Relaxed structures: F-43m ZnTe(110) on Ama2 Sr2SnS4(100)

3 cells of ZnTe(110) on 2 of Sr2SnS4(100), with [1-1-2] along [001]; the film is strained by −2.0% and −2.4% in the plane and +1.7% along its normal. The learned potential PET-MAD placed the film on the substrate, for up to three pairs of terminations. DFT then relaxed up to 6 Å on each side of the interface, with the rest of the substrate held and the rest of the film rigid, and the same atoms of each slab alone.

The interface (32 S, 8 Sn, 16 Sr, 27 Te and 27 Zn atoms), relaxed in r2SCAN+rVV10:
110
Lattice="4.1895 5.9473 0 -8.4424 5.9473 0 0 0 51.84" pbc="T T F"
Sr -4.183 11.736 6.722
S 1.395 6.453 6.899
S -5.47 6.173 7.013
S -2.026 7.355 8.556
Sn -4.41 7.521 8.695
S 0.215 1.629 8.84
Sn -2.212 1.814 8.816
S -2.569 4.146 8.789
S -4.806 9.914 8.825
Sr 0.517 4.479 8.968
Sr -5.493 4.103 9.223
S -5.092 6.593 10.83
S 1.192 6.664 10.823
Sr 0.012 0.019 11.294
Sr -2.135 6.019 11.258
S -0.506 3.337 11.855
S -2.632 9.284 11.855
Sr -2.451 2.074 13.805
Sn -5.993 4.462 13.805
Sn 0.323 4.461 13.805
S -3.642 4.895 13.805
S 2.674 4.895 13.805
S -7.079 6.631 13.805
S -0.763 6.631 13.805
Sr -4.577 8.021 13.805
S -0.506 3.337 15.755
S -2.632 9.284 15.755
Sr -2.129 5.944 16.304
Sr 4.187 5.943 16.304
S -5.13 6.594 16.852
S 1.186 6.594 16.852
S 0.185 1.514 18.802
Sn -2.224 1.807 18.802
S -2.607 4.166 18.802
Sr -5.664 4.338 18.802
Sr 0.652 4.338 18.802
S -1.941 7.461 18.802
Sn -4.35 7.754 18.802
S -4.733 10.113 18.802
S -5.135 6.585 20.745
S 1.185 6.58 20.744
Sr -8.401 5.936 21.29
Sr -2.093 5.97 21.334
S -0.587 3.317 21.808
S -2.593 9.271 21.807
Sr -4.714 8.001 23.543
S 2.674 4.803 23.64
Sn 0.361 4.393 23.726
Sr -2.311 1.884 23.793
Sn -6.084 4.473 23.804
S -3.705 4.874 23.771
S -7.182 6.596 23.894
S -0.693 6.577 23.906
S -2.8 9.117 25.635
S -0.55 3.298 25.697
Sr -2.32 5.885 26.178
Te -5.405 6.963 27.188
Zn 1.128 2.906 27.326
Te 2.232 5.283 27.256
Te -3.777 3.142 27.435
Zn -6.103 4.41 27.437
Zn 0.365 6.656 28.214
Zn -4.112 7.516 29.417
Te -0.163 2.22 29.568
Zn -2.382 3.562 29.603
Zn 3.25 5.665 29.61
Te -1.757 6.122 29.619
Te -3.193 9.959 29.658
Zn 1.115 2.637 31.802
Te -3.772 3.138 31.79
Zn -5.959 4.549 31.778
Te 1.834 5.146 31.777
Zn -0.319 6.599 31.83
Te -5.218 7.045 31.77
Te -0.281 2.135 33.975
Zn -2.428 3.603 33.976
Zn 3.179 5.585 33.976
Te -1.698 6.099 33.975
Zn -3.846 7.568 33.976
Te -3.116 10.064 33.975
Zn 1.084 2.612 36.165
Te -3.793 3.126 36.164
Zn -5.941 4.594 36.165
Te 1.814 5.108 36.164
Zn -0.334 6.577 36.165
Te -5.211 7.091 36.164
Te -0.281 2.135 38.353
Zn -2.428 3.603 38.353
Zn 3.179 5.585 38.353
Te -1.698 6.099 38.353
Zn -3.846 7.568 38.353
Te -3.116 10.064 38.353
Zn 1.094 2.614 40.506
Zn -5.931 4.596 40.506
Zn -0.324 6.579 40.506
Te -3.775 3.13 40.56
Te 1.833 5.113 40.56
Te -5.192 7.095 40.56
Te -0.291 2.125 42.682
Te -1.708 6.09 42.682
Te -3.126 10.055 42.682
Zn -2.458 3.588 42.822
Zn 3.149 5.57 42.822
Zn -3.876 7.553 42.822
Zn 1.528 2.765 44.375
Zn -5.497 4.747 44.375
Zn 0.111 6.73 44.375
Te -3.627 3.18 45.133
Te 1.98 5.162 45.133
Te -5.045 7.145 45.133

The strained slab of F-43m ZnTe(110) alone (27 Te and 27 Zn atoms), relaxed in r2SCAN+rVV10:
54
Lattice="4.1895 5.9473 0 -8.4424 5.9473 0 0 0 32" pbc="T T F"
Te -3.623 3.194 7.031
Te 1.984 5.176 7.031
Te -5.041 7.158 7.032
Zn 1.529 2.778 7.79
Zn -5.495 4.761 7.79
Zn 0.112 6.743 7.79
Zn -2.458 3.605 9.345
Zn 3.149 5.589 9.345
Zn -3.875 7.57 9.345
Te -0.289 2.143 9.486
Te -1.708 6.106 9.485
Te -3.126 10.073 9.486
Te -3.779 3.143 11.602
Te 1.828 5.124 11.603
Te -5.195 7.107 11.602
Zn 1.092 2.626 11.66
Zn -5.933 4.609 11.659
Zn -0.326 6.591 11.659
Te -0.291 2.146 13.812
Zn -2.438 3.614 13.812
Zn 3.169 5.597 13.812
Te -1.709 6.111 13.812
Zn -3.856 7.579 13.812
Te -3.126 10.075 13.812
Zn 1.074 2.623 16.001
Te -3.803 3.137 16.001
Zn -5.951 4.606 16.001
Te 1.804 5.119 16.001
Zn -0.344 6.588 16.001
Te -5.221 7.102 16.001
Te -0.291 2.146 18.19
Zn -2.438 3.614 18.19
Zn 3.169 5.597 18.19
Te -1.709 6.111 18.19
Zn -3.856 7.579 18.19
Te -3.126 10.075 18.19
Zn 1.084 2.625 20.343
Zn -5.941 4.608 20.343
Zn -0.334 6.59 20.343
Te -3.785 3.142 20.397
Te 1.823 5.124 20.397
Te -5.202 7.106 20.397
Te -0.301 2.136 22.519
Te -1.719 6.101 22.519
Te -3.136 10.066 22.519
Zn -2.468 3.599 22.659
Zn 3.139 5.581 22.659
Zn -3.886 7.564 22.659
Zn 1.518 2.776 24.212
Zn -5.507 4.759 24.212
Zn 0.101 6.741 24.212
Te -3.638 3.191 24.969
Te 1.97 5.173 24.969
Te -5.055 7.156 24.969
